Relaxed crystal structures

HfPtSi (Pnma), relaxed in PBEsol:
{"group": "Pnma", "cell": {"a": 6.524, "b": 3.869, "c": 7.502}, "sites": [["Hf", "4c", 0.0258, 0.25, 0.1769], ["Pt", "4c", 0.1449, 0.25, 0.5646], ["Si", "4c", 0.2609, 0.25, 0.8769]]}

HfMoTc (Cmcm), relaxed in r2SCAN:
{"group": "Cmcm", "cell": {"a": 3.202, "b": 13.931, "c": 4.493}, "sites": [["Hf", "4c", 0, 0.0817, 0.25], ["Mo", "4c", 0, 0.7567, 0.25], ["Tc", "4c", 0, 0.4098, 0.25]]}

HfMoTc (Imma), relaxed in r2SCAN:
{"group": "Imma", "cell": {"a": 5.388, "b": 5.268, "c": 7.324}, "sites": [["Hf", "4e", 0, 0.25, 0.8775], ["Mo", "4b", 0, 0, 0.5], ["Tc", "4c", 0.25, 0.25, 0.25]]}

HfIrCu (Imma), relaxed in r2SCAN:
{"group": "Imma", "cell": {"a": 4.811, "b": 5.385, "c": 7.148}, "sites": [["Hf", "4e", 0, 0.25, 0.8816], ["Ir", "4b", 0, 0, 0.5], ["Cu", "4c", 0.25, 0.25, 0.25]]}

HfZnAl (Cmmm), relaxed in r2SCAN:
{"group": "Cmmm", "cell": {"a": 12.584, "b": 4.016, "c": 4.042}, "sites": [["Hf", "4g", 0.3417, 0, 0], ["Zn", "4h", 0.1685, 0, 0.5], ["Al", "2a", 0, 0, 0], ["Al", "2c", 0.5, 0, 0.5]]}

HfAl2 (Fd-3m), no spin, relaxed in r2SCAN:
{"group": "Fd-3m", "origin": 2, "cell": {"a": 7.432}, "sites": [["Hf", "8a", 0.125, 0.125, 0.125], ["Al", "16d", 0.5, 0.5, 0.5]]}

HfWRe (Cmcm), no spin, relaxed in r2SCAN:
{"group": "Cmcm", "cell": {"a": 3.215, "b": 13.941, "c": 4.53}, "sites": [["Hf", "4c", 0, 0.0814, 0.25], ["W", "4c", 0, 0.7569, 0.25], ["Re", "4c", 0, 0.4097, 0.25]]}
